Relaxed structures: P42/mnm TaO2(100) on Cmcm SnSe(111)

8 cells of TaO2(100) on 3 of SnSe(111), with [010] along [3-1-2]; the film is strained by +0.4% and −3.9% in the plane and +2.3% along its normal. The learned potential PET-MAD placed the film on the substrate, for up to three pairs of terminations. DFT then relaxed up to 6 Å on each side of the interface, with the rest of the substrate held and the rest of the film rigid, and the same atoms of each slab alone.

The interface (80 O, 48 Se, 48 Sn and 40 Ta atoms), relaxed in r2SCAN+rVV10:
216
Lattice="-7.5081 6.0574 0 -10.4885 -6.0574 0 0 0 50.4" pbc="T T F"
Sn -12.788 0.568 7.604
Sn -6.789 0.568 7.604
Sn -0.79 0.568 7.604
Se -15.957 0.824 7.55
Se -9.958 0.824 7.55
Se -3.959 0.824 7.55
Se -11.375 -2.794 8.126
Se -5.376 -2.794 8.126
Se -6.885 3.263 8.126
Sn -14.56 -2.655 8.233
Sn -8.561 -2.655 8.233
Sn -10.071 3.403 8.233
Sn -15.813 0.021 10.251
Sn -9.814 0.021 10.251
Sn -3.815 0.021 10.251
Se -12.975 0.23 10.359
Se -6.976 0.23 10.359
Se -0.977 0.23 10.359
Se -8.477 -3.426 10.938
Sn -11.357 -3.106 10.908
Se -9.986 2.631 10.938
Se -3.987 2.631 10.938
Sn -12.866 2.951 10.908
Sn -6.867 2.952 10.908
Sn -12.838 -0.746 13.289
Sn -6.839 -0.746 13.289
Sn -8.348 5.312 13.289
Se -15.837 -0.507 13.35
Se -9.838 -0.507 13.35
Se -3.839 -0.507 13.35
Se -11.329 -4.181 13.959
Sn -8.329 -3.943 14.02
Se -12.838 1.876 13.959
Se -6.839 1.876 13.959
Sn -9.838 2.114 14.02
Sn -3.839 2.114 14.02
Sn -15.818 -1.488 16.195
Sn -9.819 -1.488 16.195
Sn -3.821 -1.488 16.195
Se -12.819 -1.25 16.256
Se -6.82 -1.25 16.256
Se -8.329 4.807 16.256
Sn -11.31 -4.686 16.926
Se -15.818 1.133 16.865
Se -9.819 1.133 16.865
Se -3.82 1.133 16.865
Sn -12.819 1.372 16.926
Sn -6.82 1.372 16.926
Sn -12.8 -2.231 19.101
Sn -6.801 -2.231 19.101
Sn -8.31 3.826 19.101
Se -9.8 -1.993 19.162
Se -3.801 -1.992 19.162
Se -5.311 4.065 19.162
Se -12.8 0.391 19.771
Se -6.801 0.391 19.771
Se -0.802 0.391 19.771
Sn -15.799 0.629 19.832
Sn -9.8 0.629 19.832
Sn -3.801 0.629 19.832
Sn -9.781 -2.974 22.007
Sn -11.291 3.084 22.007
Sn -5.292 3.084 22.007
Se -12.781 -2.735 22.068
Se -6.782 -2.735 22.068
Se -8.291 3.322 22.068
Se -15.78 -0.352 22.677
Se -9.781 -0.352 22.677
Se -3.782 -0.352 22.677
Sn -12.781 -0.114 22.738
Sn -6.782 -0.114 22.738
Sn -0.783 -0.113 22.738
Sn -12.697 -3.683 25.157
Sn -6.665 -3.705 25.182
Se -9.88 -3.361 25.25
Sn -8.164 2.396 25.223
Se -5.368 2.679 25.239
Se -11.371 2.654 25.258
Se -6.883 -1.005 25.352
Se -12.849 -1.002 25.505
Sn -15.606 -0.677 25.481
Sn -9.672 -0.656 25.466
Sn -3.631 -0.69 25.486
Se -8.367 5.075 25.5
Sn -9.547 -4.276 27.9
Se -2.405 1.752 27.931
Se -6.861 -3.924 27.961
Sn -11.093 1.798 27.971
Sn -5.133 1.764 27.999
Se -8.371 2.079 28.04
Sn -6.5 -1.166 28.308
Sn -8.248 4.809 28.571
Sn -12.795 -1.669 28.72
Se -3.849 -1.736 29.05
Se -5.497 4.256 29.169
Se -10.087 -2.031 29.497
O -6.968 -0.641 30.396
O -12.753 0.036 30.484
O -5.142 1.363 30.635
O -10.45 -5.263 30.728
O -13.483 -2.534 30.734
O -10.55 1.867 30.81
O -8.798 4.576 30.83
O -7.903 -3.422 31.067
Ta -4.817 3.093 31.481
Ta -10.281 3.617 31.532
Ta -9.684 -3.793 31.654
Ta -8.15 -1.534 31.711
Ta -12.12 1.288 31.814
Ta -6.513 0.609 31.859
Ta -13.587 -0.949 31.993
Ta -1.348 0.178 32.074
O -3.107 -0.654 32.439
O -8.421 0.403 32.432
O -6.613 2.573 32.434
O -15.538 -1.222 32.533
O -12.116 3.209 32.476
O -11.528 -3.997 32.57
O -9.886 -2.026 32.691
O -13.896 0.986 32.669
O -3.939 2.198 33.035
O -9.324 2.927 33.089
O -8.96 -4.704 33.235
O -5.559 -0.195 33.25
O -11.065 0.56 33.21
O -7.286 -2.284 33.289
O -7.783 5.31 33.269
O -12.567 -1.658 33.383
Ta -3.708 0.39 34.117
Ta -7.535 3.377 34.137
Ta -12.676 -3.636 34.163
Ta -5.495 -2.077 34.218
Ta -16.426 -0.527 34.208
Ta -9.253 1.057 34.167
Ta -14.668 1.913 34.228
Ta -10.765 -1.164 34.278
O -3.708 -1.52 35.113
O -7.464 1.526 35.124
O -12.868 2.167 35.147
O -10.873 -3.068 35.172
O -8.975 -0.694 35.163
O -14.641 -0.033 35.156
O -5.785 3.723 35.169
O -2.046 0.715 35.287
O -13.578 -2.666 35.709
O -6.375 -1.185 35.747
O -17.31 0.362 35.743
O -4.775 1.136 35.687
O -10.206 1.903 35.688
O -8.522 4.141 35.697
O -8.115 -3.473 35.793
O -11.822 -0.442 35.788
Ta -9.871 -3.877 36.702
Ta -8.187 -1.606 36.702
Ta -13.625 -0.848 36.702
Ta -1.066 -0.091 36.702
Ta -6.504 0.666 36.702
Ta -11.941 1.423 36.702
Ta -4.82 2.938 36.702
Ta -10.258 3.695 36.702
O -11.616 -4.331 37.718
O -9.932 -2.06 37.718
O -15.37 -1.302 37.718
O -2.811 -0.545 37.718
O -8.248 0.212 37.718
O -13.686 0.969 37.718
O -6.565 2.483 37.718
O -12.002 3.24 37.718
O -8.925 -4.695 38.264
O -7.242 -2.423 38.264
O -12.679 -1.666 38.264
O -5.558 -0.152 38.264
O -10.996 0.605 38.264
O -3.874 2.12 38.264
O -9.312 2.877 38.264
O -7.628 5.148 38.264
Ta -12.578 -3.511 39.215
Ta -5.457 -1.997 39.215
Ta -10.895 -1.24 39.215
Ta -16.332 -0.482 39.215
Ta -3.773 0.275 39.215
Ta -9.211 1.032 39.215
Ta -14.649 1.789 39.215
Ta -7.527 3.303 39.215
O -10.763 -3.108 40.192
O -3.641 -1.594 40.192
O -9.079 -0.836 40.192
O -14.517 -0.079 40.192
O -1.958 0.678 40.192
O -7.396 1.435 40.192
O -12.833 2.192 40.192
O -5.712 3.707 40.192
O -7.929 -3.589 40.971
O -13.367 -2.832 40.971
O -6.245 -1.317 40.971
O -11.683 -0.56 40.971
O -17.121 0.197 40.971
O -4.562 0.954 40.971
O -9.999 1.711 40.971
O -8.316 3.983 40.971
Ta -9.819 -3.932 41.615
Ta -8.135 -1.661 41.615
Ta -13.573 -0.904 41.615
Ta -1.014 -0.146 41.615
Ta -6.452 0.611 41.615
Ta -11.889 1.368 41.615
Ta -4.768 2.882 41.615
Ta -10.206 3.639 41.615
O -11.046 -4.79 42.852
O -9.363 -2.518 42.852
O -14.801 -1.761 42.852
O -2.242 -1.004 42.852
O -7.679 -0.247 42.852
O -13.117 0.51 42.852
O -5.996 2.025 42.852
O -11.433 2.782 42.852

The strained slab of P42/mnm TaO2(100) alone (80 O and 40 Ta atoms), relaxed in r2SCAN+rVV10:
120
Lattice="-7.5081 6.0574 0 -10.4885 -6.0574 0 0 0 25.6" pbc="T T F"
O -14.078 -2.156 6.595
O -12.552 -0.011 6.556
O -7.136 -0.625 6.828
O -5.082 1.48 6.845
O -10.623 2.107 6.832
O -10.494 -5.329 6.86
O -8.606 -2.885 6.894
O -9.172 4.667 6.857
Ta -12.154 1.328 7.791
Ta -4.804 3.164 7.822
Ta -9.834 -3.907 7.863
Ta -6.434 0.715 7.919
Ta -10.282 3.604 7.919
Ta -13.631 -0.855 8.074
Ta -8.466 -1.324 8.167
Ta -1.429 0.113 8.174
O -10.271 -2.029 8.528
O -6.686 2.667 8.513
O -12.204 3.295 8.507
O -11.691 -4.01 8.603
O -15.609 -1.051 8.555
O -13.953 1.134 8.597
O -3.206 -0.641 8.656
O -8.275 0.626 8.654
O -11.103 0.651 9.229
O -3.964 2.236 9.264
O -8.974 -4.654 9.354
O -7.432 -2.276 9.373
O -5.623 -0.15 9.362
O -9.331 2.925 9.374
O -7.831 5.287 9.361
O -12.722 -1.667 9.468
Ta -12.684 -3.626 10.331
Ta -5.547 -2.074 10.315
Ta -10.829 -1.134 10.302
Ta -16.443 -0.527 10.344
Ta -3.755 0.389 10.316
Ta -9.33 0.955 10.329
Ta -7.495 3.413 10.322
Ta -14.652 1.905 10.355
O -10.855 -3.051 11.245
O -7.496 1.511 11.249
O -3.759 -1.549 11.251
O -14.624 -0.022 11.258
O -12.865 2.202 11.279
O -5.738 3.729 11.284
O -9.149 -0.787 11.413
O -2.054 0.689 11.413
O -6.446 -1.161 11.84
O -11.895 -0.397 11.846
O -8.142 -3.439 11.885
O -13.562 -2.685 11.872
O -17.33 0.38 11.855
O -4.788 1.116 11.855
O -10.208 1.885 11.852
O -8.52 4.13 11.862
Ta -9.885 -3.879 12.842
Ta -8.201 -1.607 12.842
Ta -13.639 -0.85 12.842
Ta -1.08 -0.093 12.842
Ta -6.517 0.664 12.842
Ta -11.955 1.422 12.842
Ta -4.834 2.936 12.842
Ta -10.271 3.693 12.842
O -11.629 -4.333 13.858
O -9.946 -2.061 13.858
O -15.383 -1.304 13.858
O -2.824 -0.547 13.858
O -8.262 0.21 13.858
O -13.7 0.967 13.858
O -6.579 2.482 13.858
O -12.016 3.239 13.858
O -8.939 -4.696 14.404
O -7.255 -2.425 14.404
O -12.693 -1.668 14.404
O -5.572 -0.153 14.404
O -11.009 0.604 14.404
O -3.888 2.118 14.404
O -9.326 2.875 14.404
O -7.642 5.147 14.404
Ta -12.592 -3.513 15.355
Ta -5.471 -1.998 15.355
Ta -10.908 -1.241 15.355
Ta -16.346 -0.484 15.355
Ta -3.787 0.273 15.355
Ta -9.225 1.03 15.355
Ta -14.662 1.787 15.355
Ta -7.541 3.302 15.355
O -10.776 -3.11 16.332
O -3.655 -1.595 16.332
O -9.093 -0.838 16.332
O -14.53 -0.081 16.332
O -1.972 0.676 16.332
O -7.409 1.434 16.332
O -12.847 2.191 16.332
O -5.726 3.705 16.332
O -7.943 -3.591 17.111
O -13.38 -2.833 17.111
O -6.259 -1.319 17.111
O -11.697 -0.562 17.111
O -17.134 0.195 17.111
O -4.575 0.952 17.111
O -10.013 1.71 17.111
O -8.33 3.981 17.111
Ta -9.832 -3.934 17.755
Ta -8.149 -1.662 17.755
Ta -13.586 -0.905 17.755
Ta -1.028 -0.148 17.755
Ta -6.465 0.609 17.755
Ta -11.903 1.366 17.755
Ta -4.782 2.881 17.755
Ta -10.219 3.638 17.755
O -11.06 -4.792 18.992
O -9.377 -2.52 18.992
O -14.814 -1.763 18.992
O -2.255 -1.006 18.992
O -7.693 -0.248 18.992
O -13.131 0.509 18.992
O -6.009 2.023 18.992
O -11.447 2.78 18.992
